Relaxed structures from a DFT study of gaseous SnFCl2; name: dichlorofluorotin

They can include metastable forms and fragments. An ion may have rearranged or come apart. Learned potentials proposed many of the starting structures.

The neutral form of SnFCl2 (2 Cl, 1 F and 1 Sn atoms, doublet), relaxed in ωB97X-D3(BJ):
4
pbc="F F F"
Sn -0.187 -0.499 -0.311
F -0.342 0.974 -1.524
Cl -1.504 0.065 1.503
Cl 2.033 -0.54 0.332

The cation of SnFCl2 (2 Cl, 1 F and 1 Sn atoms, charge +1, singlet), relaxed in ωB97X-D3(BJ):
4
pbc="F F F"
Sn -0.004 0.005 -0.015
F -0.516 0.521 -1.72
Cl -1.395 0.546 1.608
Cl 1.915 -1.072 0.126

The anion of SnFCl2 (2 Cl, 1 F and 1 Sn atoms, charge -1, singlet), relaxed in ωB97X-D3(BJ):
4
pbc="F F F"
Sn 0.225 0.831 0.256
F -0.405 0.655 -1.622
Cl -1.638 -0.445 1.238
Cl 1.818 -1.041 0.128
